Relaxed structures from a DFT study of Sn on B's site beside a vacancy of N in free-standing monolayer h-BN

They can include metastable forms and reference structures, such as a clean host or a free molecule. Learned potentials proposed many of the starting structures, and made any amorphous part.

A slab (B80N80Sn, charge -1, net moment 1 μB), relaxed in r2SCAN+rVV10:
161
Lattice="22.4948 0 0 -11.2474 19.4811 0 0 0 16" pbc="T T F"
B -2.512 17.321 6.948
N -2.513 18.764 6.941
B 7.471 0 6.96
B 9.989 0 6.953
B 12.507 0 6.965
N 7.461 1.443 6.995
N 9.986 1.443 6.977
N 12.509 1.442 6.977
N 15.034 1.441 6.995
B 6.186 2.153 7.05
B 8.721 2.157 7.008
B 11.248 2.158 6.994
B 13.774 2.156 6.997
B 16.31 2.152 7.031
N 11.247 3.601 7.034
N 13.764 3.6 7.026
N 16.281 3.597 7.049
B 12.506 4.317 7.05
B 15.024 4.314 7.049
B -2.504 12.996 7.048
N -5.007 14.433 7.044
N -2.504 14.438 7.004
N 0 14.44 7.031
B -3.76 15.158 6.999
B -1.253 15.16 6.995
B 1.253 15.16 7.034
N -3.762 16.6 6.963
N -1.254 16.602 6.959
N 1.254 16.602 6.991
N 3.761 16.599 7.043
B -5.022 17.32 6.989
B 0 17.321 6.963
B 2.512 17.32 6.999
N -5.025 18.763 6.964
N 0 18.764 6.951
N 2.514 18.763 6.974
N 5.025 18.76 7.014
B -6.293 19.478 7.025
B 3.777 19.479 6.989
N 4.923 1.441 7.06
N 17.573 1.439 7.059
B 3.624 2.142 7.139
B 18.872 2.14 7.121
N 6.214 3.598 7.105
N 8.731 3.6 7.061
N 18.795 3.593 7.124
B 7.471 4.315 7.11
B 9.989 4.317 7.073
B 17.54 4.309 7.092
N 9.993 5.761 7.126
N 12.502 5.761 7.092
N 15.011 5.761 7.078
N 17.517 5.761 7.11
B 11.247 6.481 7.133
B 13.757 6.481 7.1
B 16.265 6.48 7.099
N -3.743 7.938 7.142
N 13.751 7.926 7.135
N 16.254 7.928 7.113
B -4.993 8.655 7.12
B 15.002 8.65 7.132
N -4.998 10.101 7.109
N -2.501 10.113 7.125
B -6.25 10.822 7.126
B -3.752 10.829 7.098
B -1.251 10.835 7.129
N -6.252 12.264 7.121
N -3.753 12.272 7.065
N -1.251 12.278 7.081
N 1.25 12.278 7.131
B -5.005 12.992 7.074
B 0 12.998 7.081
B 2.503 12.997 7.134
N 2.504 14.438 7.085
B -6.262 15.155 7.097
B 3.759 15.158 7.095
N -6.264 16.594 7.067
B 5.022 17.318 7.065
N -7.523 18.756 7.116
B 6.294 19.475 7.059
N 2.345 1.429 7.206
N 20.151 1.428 7.205
B -0.997 2.162 7.22
B 0.995 2.161 7.237
N 3.7 3.594 7.179
B -2.457 4.317 7.211
B 4.955 4.31 7.166
N -2.484 5.776 7.209
N 4.978 5.761 7.216
N 7.484 5.76 7.166
B -3.732 6.488 7.153
B -1.249 6.515 7.245
B 6.23 6.48 7.209
B 8.738 6.48 7.171
N 6.241 7.928 7.24
N 8.744 7.925 7.22
N 11.247 7.925 7.183
N -1.251 7.959 7.214
B 7.493 8.649 7.246
B 9.996 8.648 7.228
B 12.499 8.649 7.182
B -2.499 8.67 7.161
B -0.001 8.675 7.223
B 4.993 8.655 7.249
N -0.001 10.119 7.179
N 2.5 10.114 7.221
N 4.997 10.101 7.243
N 12.498 10.092 7.23
N 14.997 10.095 7.151
B 1.25 10.836 7.179
B 3.751 10.83 7.218
B 13.746 10.82 7.208
N 3.751 12.272 7.184
N 6.25 12.264 7.25
N 13.745 12.261 7.246
B 5.004 12.992 7.199
B 14.991 12.988 7.184
N -7.505 14.427 7.188
N 5.005 14.433 7.161
B 6.261 15.154 7.203
N 6.263 16.593 7.156
B -7.523 17.317 7.183
B 7.523 17.317 7.248
N 7.524 18.755 7.16
N -1.207 3.621 7.276
N 1.206 3.62 7.306
B 2.456 4.317 7.265
B -0.001 4.378 7.3
N -0.001 5.816 7.296
N 2.483 5.775 7.283
B 1.247 6.515 7.288
B 3.731 6.488 7.255
N 3.743 7.938 7.259
N 1.249 7.96 7.263
B 2.498 8.67 7.251
N 7.497 10.094 7.271
N 9.998 10.091 7.279
B 6.249 10.821 7.257
B 8.749 10.818 7.296
B 11.248 10.818 7.29
N 8.75 12.26 7.333
B 7.503 12.987 7.294
B 12.496 12.991 7.347
N 7.503 14.426 7.29
B 13.741 15.155 7.326
N 11.249 12.257 7.36
B 10.002 12.99 7.391
N 12.496 14.427 7.433
B 8.755 15.154 7.394
N -8.753 16.586 7.361
N 8.755 16.585 7.416
B -8.782 19.461 7.39
B 8.786 19.461 7.408
N 10.002 14.426 7.473
B 11.25 15.169 7.561
B -9.974 17.332 7.691
B 9.983 17.334 7.713
N 11.252 16.595 7.755
N -9.869 18.728 7.894
N 9.881 18.733 7.905
Sn 0.012 0.363 9.059

A slab (B80N80Sn, charge -1, net moment 1 μB), relaxed in HSE06:
161
Lattice="22.4557 0 0 -11.2278 19.4472 0 0 0 16" pbc="T T F"
N -2.509 18.733 6.947
B 7.457 0.001 6.965
B 9.971 0.001 6.959
B 12.485 0.001 6.966
B 14.999 -0.001 6.981
N 7.447 1.441 7
N 9.969 1.441 6.985
N 12.487 1.441 6.981
N 15.009 1.44 6.99
N 17.544 1.438 7.045
B 16.282 2.149 7.023
B 8.705 2.154 7.015
B 11.228 2.155 7.001
B 13.751 2.153 6.998
N 11.228 3.595 7.041
N 13.74 3.594 7.028
N 16.253 3.592 7.042
B 14.998 4.308 7.047
B -2.499 12.975 7.043
N -4.998 14.409 7.04
N -2.5 14.414 7.002
N 0 14.416 7.024
B -3.753 15.133 6.998
B -1.251 15.135 6.992
B 1.251 15.135 7.024
N -3.755 16.572 6.964
N -1.252 16.575 6.96
N 1.252 16.574 6.986
N 3.755 16.571 7.028
B -5.013 17.291 6.988
B -2.507 17.292 6.952
B 0 17.293 6.964
B 2.508 17.292 6.99
B 5.013 17.29 7.047
N -5.016 18.731 6.964
N 0 18.733 6.955
N 2.51 18.732 6.969
N 5.017 18.729 6.999
B -6.283 19.445 7.023
B 6.284 19.443 7.043
N 4.912 1.44 7.057
B 3.614 2.138 7.132
B 6.174 2.15 7.051
B 18.842 2.137 7.105
N 6.203 3.592 7.103
N 8.715 3.594 7.066
N 18.763 3.587 7.107
B 7.458 4.307 7.11
B 9.971 4.31 7.078
B 12.485 4.31 7.054
B 17.51 4.302 7.08
N 9.975 5.751 7.128
N 12.48 5.752 7.095
N 14.985 5.751 7.076
N 17.486 5.751 7.099
B -3.725 6.478 7.138
B 11.228 6.47 7.134
B 13.733 6.47 7.101
B 16.237 6.47 7.093
N -3.737 7.925 7.128
N 13.727 7.913 7.134
N 16.225 7.915 7.107
B -4.985 8.641 7.111
B 14.976 8.636 7.128
B -2.495 8.656 7.145
N -4.99 10.084 7.103
N -2.496 10.097 7.113
N 14.971 10.078 7.147
B -6.239 10.804 7.121
B -3.745 10.812 7.091
B -1.249 10.818 7.115
N -6.241 12.244 7.115
N -3.746 12.252 7.06
N -1.249 12.258 7.072
N 1.248 12.258 7.114
B -4.997 12.97 7.069
B 0 12.977 7.069
B 2.499 12.975 7.115
N 2.499 14.414 7.069
N 4.997 14.409 7.138
B -6.251 15.13 7.09
B 3.753 15.133 7.077
N -6.253 16.566 7.06
N 6.253 16.566 7.132
N -7.511 18.725 7.108
N 7.512 18.724 7.14
N 2.337 1.428 7.196
N 20.12 1.428 7.188
B -0.992 2.162 7.204
B 0.989 2.159 7.226
N 3.693 3.588 7.169
B -2.453 4.312 7.189
B 2.451 4.31 7.248
B 4.945 4.302 7.157
N -2.479 5.767 7.187
N 4.969 5.751 7.201
N 7.471 5.751 7.161
B -1.247 6.505 7.221
B 3.725 6.477 7.234
B 6.219 6.469 7.195
B 8.722 6.469 7.167
N -1.249 7.947 7.192
N 1.247 7.947 7.238
N 3.736 7.925 7.234
N 6.23 7.914 7.221
N 8.728 7.912 7.21
N 11.228 7.911 7.181
B 4.984 8.641 7.225
B 7.479 8.635 7.228
B 9.978 8.633 7.219
B 12.478 8.634 7.179
B -0.001 8.661 7.2
B 2.494 8.656 7.225
N -0.001 10.102 7.159
N 2.496 10.097 7.196
N 4.989 10.084 7.218
N 12.476 10.074 7.223
B 1.248 10.818 7.158
B 3.744 10.812 7.193
B 6.238 10.803 7.232
B 13.722 10.801 7.201
N 6.239 12.243 7.225
N 13.721 12.24 7.236
N 3.745 12.252 7.161
B 4.996 12.97 7.175
B 14.965 12.966 7.175
N -7.491 14.402 7.177
B 6.25 15.129 7.178
B -7.51 17.288 7.172
B 7.51 17.288 7.224
N -1.205 3.615 7.253
N 1.203 3.615 7.288
B 0 4.372 7.277
N -0.001 5.807 7.269
N 2.478 5.766 7.262
B 1.245 6.505 7.263
N 7.484 10.077 7.25
N 9.98 10.074 7.266
B 8.733 10.8 7.277
B 11.228 10.799 7.278
N 8.735 12.239 7.31
N 11.229 12.237 7.343
B 7.489 12.965 7.268
B 12.473 12.968 7.332
N 7.49 14.402 7.263
B 13.717 15.129 7.31
N -8.738 16.557 7.345
B 9.984 12.968 7.369
N 9.984 14.402 7.448
N 12.474 14.403 7.413
B 8.74 15.128 7.368
N 8.739 16.557 7.391
B -8.768 19.428 7.38
B 8.773 19.429 7.391
B 11.23 15.143 7.537
N 11.231 16.567 7.731
B -9.957 17.301 7.674
B 9.964 17.304 7.691
N -9.852 18.694 7.886
N 9.862 18.7 7.892
Sn 0.011 0.353 9.053

A slab (B80N80Sn, charge -1, net moment 1 μB), relaxed in HSE06:
161
Lattice="22.4557 0 0 -11.2278 19.4472 0 0 0 16" pbc="T T F"
B 7.489 -0.001 7.022
B 9.981 -0.001 6.991
N 7.49 1.442 7.05
N 9.982 1.442 7.008
N 12.474 1.441 6.991
N 14.966 1.44 7.006
B 8.733 2.162 7.047
B 11.228 2.162 7.013
B 13.724 2.161 7.005
N 11.228 3.605 7.045
N 13.723 3.604 7.027
N -2.493 14.398 7.049
B -3.743 15.122 7.049
B -1.247 15.12 7.039
N -3.738 16.561 7.019
N -1.246 16.56 7.003
N 1.246 16.56 7.028
B -2.495 17.283 6.999
B 0 17.282 7.002
B 2.494 17.281 7.032
N -4.978 18.725 7.045
N -2.49 18.724 6.99
N 0 18.724 6.985
N 2.49 18.723 6.998
B 1.247 19.445 6.988
B 3.74 19.443 7.013
N 17.456 1.439 7.114
B 6.239 2.16 7.124
B 16.219 2.158 7.059
N 8.734 3.605 7.092
N 16.218 3.603 7.077
B 9.98 4.325 7.09
B 12.477 4.325 7.053
B 14.973 4.323 7.061
N 9.981 5.767 7.138
N 12.475 5.768 7.092
N 14.971 5.766 7.091
B 11.228 6.489 7.137
B 13.724 6.488 7.106
B 16.22 6.483 7.134
N 13.722 7.93 7.143
N 16.218 7.925 7.15
N -3.741 12.239 7.111
N -1.247 12.236 7.128
B -4.99 12.964 7.119
B -2.494 12.959 7.094
B 0 12.958 7.126
N -4.988 14.401 7.091
N 0 14.398 7.074
N 2.492 14.398 7.126
B 1.247 15.119 7.074
B 3.741 15.121 7.135
N -6.23 16.562 7.138
N 3.737 16.559 7.079
B -4.99 17.284 7.061
B 4.989 17.281 7.105
N 4.978 18.721 7.053
B -6.228 19.443 7.142
B 6.229 19.44 7.127
N 5.001 1.442 7.164
N 6.24 3.604 7.175
B 7.485 4.324 7.156
B 17.469 4.318 7.165
N 7.487 5.766 7.205
N 17.466 5.762 7.172
B -3.739 6.474 7.238
B 8.733 6.488 7.193
N -3.741 7.918 7.211
N 8.734 7.929 7.237
N 11.228 7.931 7.184
B -4.988 8.641 7.173
B -2.492 8.633 7.234
B 14.971 8.65 7.155
B 9.981 8.654 7.234
B 12.476 8.654 7.185
N -4.99 10.082 7.16
N -2.493 10.076 7.184
N 0 10.074 7.241
N 12.475 10.094 7.232
N 14.969 10.09 7.178
B -6.238 10.808 7.166
B -3.741 10.799 7.15
B -1.247 10.796 7.185
B 1.246 10.796 7.236
B 13.721 10.819 7.222
N -6.238 12.247 7.161
N 1.246 12.237 7.179
N 3.74 12.239 7.233
B -7.487 12.976 7.216
B 2.494 12.959 7.18
B 4.989 12.964 7.242
N -7.484 14.412 7.229
N 4.985 14.4 7.201
B -6.238 15.127 7.15
B 6.236 15.126 7.239
N 6.228 16.56 7.197
B 3.751 2.155 7.308
B 18.707 2.153 7.252
N 3.748 3.602 7.346
N 18.709 3.6 7.262
B 4.989 4.319 7.271
N -2.496 5.754 7.338
N 4.992 5.763 7.3
B 6.238 6.483 7.264
N -1.247 7.911 7.307
N 3.742 7.919 7.336
N 6.239 7.925 7.288
B 0 8.632 7.307
B 2.492 8.634 7.329
B 4.989 8.642 7.309
B 7.486 8.649 7.275
N 2.493 10.077 7.282
N 4.989 10.083 7.298
N 7.487 10.09 7.298
N 9.982 10.093 7.281
B 3.741 10.8 7.273
B 6.238 10.808 7.297
B 8.735 10.818 7.309
B 11.229 10.822 7.288
N 6.237 12.246 7.288
N 8.735 12.256 7.343
N 13.721 12.257 7.26
B 7.486 12.975 7.318
B 12.474 12.992 7.348
N 7.483 14.41 7.317
B -7.48 17.287 7.274
B 7.48 17.285 7.303
N -7.45 18.722 7.259
N 7.45 18.719 7.257
N 19.929 1.436 7.439
B 19.96 4.307 7.402
N 2.496 5.755 7.422
B -1.246 6.466 7.383
B 1.245 6.467 7.429
B 3.741 6.475 7.353
N 1.246 7.912 7.359
N 11.229 12.259 7.352
B 9.983 12.991 7.388
N 12.475 14.426 7.432
B -8.732 15.147 7.359
B 8.732 15.146 7.411
N -8.721 16.574 7.42
N 8.722 16.573 7.45
N 2.526 1.437 7.472
B 2.495 4.308 7.471
N -0.002 5.743 7.483
N 9.983 14.425 7.465
B 11.229 15.174 7.546
B 8.693 19.42 7.533
N -1.263 3.588 7.618
B -0.002 4.295 7.611
B -8.691 19.419 7.551
N 1.259 3.587 7.651
N 11.23 16.599 7.725
B -9.953 17.336 7.71
B 9.957 17.337 7.714
B 1.314 2.144 7.79
B 21.137 2.146 7.766
N -9.843 18.725 7.921
N 9.847 18.73 7.905
Sn -0.005 0.558 9.015

A slab (B80N80Sn, charge -2), relaxed in r2SCAN+rVV10:
161
Lattice="22.4948 0 0 -11.2474 19.4811 0 0 0 16" pbc="T T F"
B 9.998 -0.001 6.913
B 12.497 -0.001 6.914
N 9.999 1.444 6.923
N 12.496 1.444 6.924
B 11.248 2.167 6.941
B 0 17.311 6.936
N -2.495 18.755 6.927
N 0 18.756 6.905
N 2.496 18.755 6.928
N 7.503 1.444 6.973
N 14.992 1.444 6.976
B 8.747 2.166 6.964
B 13.748 2.166 6.966
N 8.749 3.612 7.01
N 11.248 3.612 6.988
N 13.747 3.612 7.014
B 9.997 4.334 7.027
B 12.498 4.334 7.029
N 0 14.421 7.046
B -1.249 15.145 7.022
B 1.25 15.145 7.021
N -3.745 16.588 7.015
N -1.248 16.587 6.959
N 1.249 16.587 6.959
N 3.746 16.588 7.014
B -2.5 17.312 6.961
B 2.501 17.312 6.961
N -4.987 18.755 7.016
N 4.988 18.755 7.017
B -3.748 19.479 6.964
B 3.749 19.479 6.966
N 5.013 1.444 7.121
N 17.482 1.444 7.124
B 6.249 2.163 7.06
B 16.247 2.163 7.063
N 6.251 3.611 7.105
N 16.245 3.611 7.11
B 7.496 4.331 7.081
B 15 4.331 7.085
N 7.499 5.777 7.138
N 9.998 5.778 7.093
N 12.497 5.778 7.096
N 14.996 5.777 7.144
B 8.748 6.5 7.143
B 11.248 6.501 7.127
B 13.748 6.499 7.147
B -2.498 12.981 7.14
B 0 12.979 7.123
B 2.499 12.981 7.137
N -2.497 14.422 7.07
N 2.498 14.422 7.067
N 4.995 14.426 7.147
B -3.749 15.147 7.076
B 3.75 15.147 7.073
B -5 17.313 7.061
B 5.001 17.313 7.061
B -6.243 19.476 7.122
B 6.243 19.476 7.124
B 4.996 4.325 7.228
B 17.499 4.325 7.233
B 6.247 6.494 7.208
B 16.248 6.494 7.214
N 6.25 7.94 7.236
N 8.749 7.944 7.203
N 11.248 7.945 7.198
N 13.746 7.943 7.207
N 16.246 7.94 7.243
B 7.499 8.665 7.235
B 9.999 8.669 7.232
B 12.497 8.669 7.234
B 14.996 8.665 7.24
B -3.747 10.817 7.24
B -1.248 10.813 7.239
B 1.249 10.813 7.237
B 3.748 10.817 7.234
N -3.746 12.26 7.188
N -1.248 12.257 7.163
N 1.249 12.257 7.162
N 3.747 12.26 7.184
N 6.248 12.268 7.248
B -4.998 12.986 7.197
B 4.999 12.987 7.193
N -4.995 14.426 7.151
B -6.249 15.154 7.209
B 6.249 15.154 7.206
N -6.24 16.59 7.17
N 6.24 16.59 7.169
B 3.76 2.157 7.293
B 18.735 2.157 7.297
N 3.758 3.609 7.334
N 18.738 3.609 7.338
N 5.001 5.773 7.255
N 17.495 5.773 7.261
B -3.745 6.484 7.338
B 3.746 6.484 7.332
N -3.748 7.932 7.314
N 3.748 7.932 7.308
B -2.496 8.646 7.327
B 2.496 8.646 7.323
B -4.997 8.655 7.272
B 4.997 8.655 7.266
N -4.997 10.1 7.258
N -2.497 10.093 7.269
N 0 10.091 7.279
N 2.498 10.093 7.265
N 4.998 10.1 7.252
N 7.5 10.108 7.266
N 9.999 10.112 7.296
N 12.497 10.112 7.298
N 14.996 10.108 7.272
B -6.248 10.827 7.262
B 6.249 10.827 7.256
B 8.75 10.838 7.303
B 11.248 10.842 7.334
B 13.745 10.838 7.307
N -6.247 12.268 7.253
N 8.75 12.279 7.347
B -7.499 13 7.305
B 7.5 13 7.301
N -7.495 14.437 7.307
N 7.496 14.437 7.304
B -7.495 17.319 7.306
B 7.495 17.319 7.306
N -7.463 18.754 7.268
N 7.463 18.754 7.27
N -2.501 5.764 7.438
N 2.502 5.764 7.434
N -1.248 7.923 7.39
N 1.248 7.923 7.388
B 0 8.644 7.359
N 11.248 12.281 7.408
N 13.746 12.279 7.35
B 10 13.017 7.421
B 12.495 13.017 7.423
B -8.747 15.178 7.429
B 8.748 15.178 7.427
N 2.547 1.441 7.492
N 19.948 1.441 7.495
B 2.5 4.31 7.498
B 19.996 4.31 7.501
B -1.246 6.472 7.472
B 1.247 6.472 7.47
N 9.999 14.452 7.502
N 12.497 14.452 7.503
N -8.735 16.605 7.472
N 8.736 16.605 7.472
N 0 5.747 7.559
B 11.248 15.207 7.599
B -8.71 19.457 7.57
B 8.711 19.457 7.572
N -1.271 3.591 7.737
N 1.272 3.591 7.734
B 0 4.289 7.71
N 11.248 16.632 7.769
B -9.974 17.381 7.752
B 9.975 17.381 7.752
B 1.354 2.138 7.915
B 21.142 2.138 7.917
N -9.866 18.769 7.941
N 9.867 18.769 7.942
Sn 0.001 0.646 9.095

A slab (B80N80Sn, charge -2), relaxed in r2SCAN+rVV10:
161
Lattice="22.4948 0 0 -11.2474 19.4811 0 0 0 16" pbc="T T F"
B 9.988 0 6.932
B 12.508 0 6.932
N 9.986 1.443 6.946
N 12.51 1.443 6.946
B 0 17.322 6.947
N -2.514 18.763 6.935
N 0 18.764 6.926
N 2.515 18.763 6.936
B 7.469 -0.001 6.954
B 15.027 -0.001 6.955
N 4.92 1.439 7.042
N 7.459 1.441 6.97
N 15.037 1.441 6.97
N 17.576 1.439 7.042
B 6.182 2.152 7.02
B 8.72 2.157 6.975
B 11.248 2.158 6.964
B 13.776 2.157 6.975
B 16.314 2.152 7.02
N 8.73 3.6 7.019
N 11.248 3.601 7.008
N 13.765 3.6 7.019
B 9.988 4.317 7.04
B 12.507 4.317 7.04
N 0 14.441 7.035
B -1.254 15.16 7.014
B 1.254 15.16 7.015
N -3.762 16.599 6.998
N -1.254 16.602 6.963
N 1.255 16.602 6.964
N 3.763 16.599 7
B -5.024 17.319 7.024
B -2.512 17.321 6.96
B 2.513 17.321 6.961
B 5.024 17.319 7.026
N -5.027 18.761 6.976
N 5.027 18.761 6.977
B -6.297 19.476 7.031
B 6.298 19.476 7.032
B 3.616 2.139 7.119
B 18.88 2.139 7.119
N 3.698 3.593 7.144
N 6.213 3.597 7.06
N 16.283 3.597 7.06
N 18.798 3.593 7.143
B 4.951 4.308 7.121
B 7.469 4.314 7.064
B 15.026 4.314 7.063
B 17.544 4.308 7.12
N 7.483 5.76 7.115
N 9.993 5.761 7.098
N 12.503 5.761 7.098
N 15.012 5.76 7.113
B 8.738 6.48 7.132
B 11.248 6.481 7.129
B 13.758 6.48 7.131
N -3.752 12.273 7.147
N -1.251 12.279 7.126
N 1.251 12.279 7.127
N 3.753 12.273 7.149
B -2.504 12.997 7.108
B 0 12.999 7.096
B 2.504 12.997 7.109
N -5.006 14.433 7.117
N -2.504 14.438 7.051
N 2.505 14.438 7.053
N 5.007 14.433 7.12
B -3.76 15.158 7.053
B 3.761 15.158 7.055
N -6.265 16.594 7.119
N 6.265 16.594 7.121
N -7.526 18.755 7.138
N 7.527 18.755 7.139
N 2.339 1.428 7.193
N 20.156 1.428 7.193
B -0.976 2.157 7.217
B 0.977 2.157 7.217
N 4.977 5.76 7.168
N 17.518 5.76 7.166
B -3.73 6.487 7.22
B 3.731 6.487 7.222
B 6.229 6.479 7.159
B 16.266 6.479 7.157
N -3.742 7.938 7.223
N 3.743 7.938 7.225
N 6.241 7.928 7.191
N 8.744 7.925 7.188
N 11.248 7.924 7.191
N 13.752 7.925 7.186
N 16.255 7.928 7.189
B 7.493 8.649 7.206
B 9.996 8.648 7.22
B 12.5 8.648 7.219
B 15.002 8.649 7.203
B -4.993 8.654 7.205
B -2.499 8.67 7.235
B 2.5 8.67 7.237
B 4.993 8.654 7.208
N -4.997 10.101 7.202
N -2.5 10.114 7.201
N 0 10.12 7.208
N 2.501 10.114 7.203
N 4.998 10.101 7.205
N 7.498 10.094 7.237
N 14.998 10.094 7.235
B -6.249 10.821 7.217
B -3.751 10.83 7.184
B -1.251 10.836 7.18
B 1.252 10.836 7.181
B 3.752 10.83 7.186
B 6.25 10.821 7.219
N -6.251 12.264 7.212
N 6.252 12.264 7.214
B -5.005 12.992 7.159
B 5.006 12.992 7.161
B -6.262 15.155 7.167
B 6.263 15.155 7.169
B -7.525 17.318 7.226
B 7.526 17.318 7.227
N -1.204 3.619 7.31
N 1.205 3.62 7.31
B -2.452 4.314 7.25
B 2.453 4.314 7.251
B 0 4.378 7.328
N -2.482 5.775 7.267
N 0 5.817 7.329
N 2.483 5.775 7.268
B -1.248 6.515 7.296
B 1.248 6.515 7.297
N -1.25 7.961 7.271
N 1.251 7.961 7.272
B 0 8.676 7.256
N 9.998 10.091 7.281
N 12.498 10.091 7.28
B 8.749 10.819 7.281
B 11.248 10.817 7.32
B 13.746 10.819 7.28
N 8.751 12.261 7.323
N 13.745 12.261 7.322
B 7.504 12.988 7.27
B 14.992 12.988 7.268
N -7.504 14.427 7.265
N 7.505 14.427 7.267
N 11.248 12.257 7.396
B 10.001 12.991 7.405
B 12.495 12.991 7.405
B 8.756 15.156 7.39
B 13.74 15.156 7.389
N -8.753 16.587 7.411
N 8.754 16.587 7.412
B -8.788 19.464 7.399
B 8.789 19.464 7.4
N 10.001 14.427 7.488
N 12.495 14.428 7.488
B 11.248 15.171 7.595
B -9.979 17.338 7.725
B 9.98 17.338 7.726
N 11.248 16.598 7.784
N -9.875 18.736 7.913
N 9.876 18.736 7.914
Sn 0.001 0.381 9.074

A slab (B80N80Sn, charge -2, net moment 2 μB), relaxed in r2SCAN+rVV10:
161
Lattice="22.4948 0 0 -11.2474 19.4811 0 0 0 16" pbc="T T F"
B 9.989 0.001 6.949
B 12.507 0.001 6.95
N -2.513 18.764 6.948
N 0 18.765 6.941
N 2.514 18.764 6.949
B 7.471 -0.001 6.967
B 15.025 0 6.968
N 7.461 1.443 6.988
N 9.987 1.444 6.969
N 12.509 1.444 6.969
N 15.035 1.443 6.989
B 6.186 2.153 7.034
B 8.722 2.158 6.996
B 11.248 2.159 6.987
B 13.774 2.158 6.997
B 16.309 2.154 7.035
N 8.731 3.601 7.038
N 11.248 3.602 7.029
N 13.764 3.601 7.038
N -2.504 14.439 7.031
N 0 14.441 7.014
N 2.505 14.439 7.031
B -3.759 15.158 7.037
B -1.253 15.161 6.999
B 1.254 15.161 6.999
B 3.76 15.159 7.037
N -3.761 16.6 6.993
N -1.254 16.603 6.962
N 1.255 16.603 6.962
N 3.762 16.6 6.994
B -5.022 17.32 7.021
B -2.511 17.321 6.963
B 0 17.322 6.951
B 2.512 17.322 6.963
B 5.022 17.32 7.021
N -5.025 18.762 6.982
N 5.026 18.762 6.983
B -6.293 19.477 7.037
B 6.294 19.478 7.038
N 4.923 1.441 7.054
N 17.573 1.441 7.054
B 3.624 2.142 7.125
B 18.871 2.143 7.126
N 3.7 3.595 7.143
N 6.215 3.599 7.07
N 16.281 3.599 7.072
N 18.795 3.595 7.146
B 4.956 4.311 7.121
B 7.472 4.316 7.074
B 9.989 4.318 7.057
B 12.507 4.318 7.057
B 15.024 4.316 7.075
B 17.54 4.311 7.123
N 7.484 5.762 7.116
N 9.993 5.762 7.106
N 12.503 5.762 7.107
N 15.011 5.761 7.118
B 6.231 6.482 7.147
B 8.739 6.482 7.133
B 11.248 6.482 7.132
B 13.757 6.482 7.133
B 16.265 6.482 7.149
B -3.751 10.83 7.148
B -1.251 10.836 7.138
B 1.251 10.837 7.138
B 3.752 10.831 7.148
N -3.752 12.273 7.114
N -1.251 12.279 7.09
N 1.251 12.279 7.09
N 3.753 12.273 7.114
B -5.005 12.992 7.13
B -2.503 12.997 7.077
B 0 12.999 7.064
B 2.504 12.997 7.077
B 5.005 12.993 7.13
N -5.006 14.434 7.095
N 5.007 14.434 7.096
B -6.261 15.155 7.147
B 6.262 15.156 7.147
N -6.264 16.594 7.108
N 6.265 16.595 7.108
N -7.524 18.756 7.136
N 7.524 18.757 7.136
N 2.345 1.43 7.201
N 20.151 1.43 7.202
B -0.997 2.163 7.226
B 0.998 2.164 7.222
B -2.457 4.319 7.231
B 2.458 4.319 7.228
N -2.483 5.777 7.237
N 2.484 5.777 7.235
N 4.979 5.762 7.154
N 17.517 5.762 7.157
B -3.732 6.49 7.197
B 3.732 6.49 7.194
N -3.743 7.939 7.191
N 3.744 7.939 7.189
N 6.242 7.929 7.17
N 8.744 7.926 7.176
N 11.248 7.926 7.184
N 13.752 7.926 7.177
N 16.254 7.929 7.172
N -1.25 7.96 7.224
N 1.251 7.96 7.223
B 9.996 8.649 7.206
B 12.5 8.649 7.206
B -4.993 8.656 7.178
B -2.499 8.671 7.194
B 0 8.677 7.207
B 2.5 8.671 7.193
B 4.994 8.657 7.177
B 7.493 8.651 7.186
B 15.002 8.651 7.186
N -4.998 10.102 7.17
N -2.5 10.115 7.16
N 0 10.12 7.162
N 2.501 10.115 7.159
N 4.999 10.102 7.169
N 7.498 10.096 7.209
N 14.998 10.095 7.21
B -6.249 10.822 7.188
B 6.25 10.822 7.187
N -6.251 12.265 7.182
N 6.252 12.265 7.182
B 7.503 12.988 7.239
B 14.992 12.988 7.239
N -7.504 14.427 7.239
N 7.505 14.428 7.239
B -7.522 17.318 7.215
B 7.523 17.318 7.214
N -1.207 3.621 7.284
N 1.207 3.622 7.281
B 0 4.379 7.291
N 0 5.817 7.285
B -1.248 6.516 7.255
B 1.249 6.517 7.254
N 9.998 10.092 7.258
N 12.498 10.092 7.258
B 8.749 10.82 7.254
B 11.248 10.818 7.295
B 13.747 10.82 7.254
N 8.751 12.262 7.292
N 13.745 12.262 7.292
N 11.248 12.258 7.365
B 10.001 12.991 7.374
B 12.495 12.991 7.374
B 8.755 15.155 7.362
B 13.741 15.155 7.363
N -8.753 16.587 7.391
N 8.754 16.587 7.389
B -8.784 19.462 7.399
B 8.784 19.462 7.398
N 10.001 14.428 7.457
N 12.495 14.428 7.458
B 11.248 15.169 7.565
B -9.978 17.334 7.705
B 9.979 17.334 7.704
N 11.248 16.596 7.758
N -9.875 18.732 7.901
N 9.876 18.732 7.899
Sn -0.002 0.365 9.059
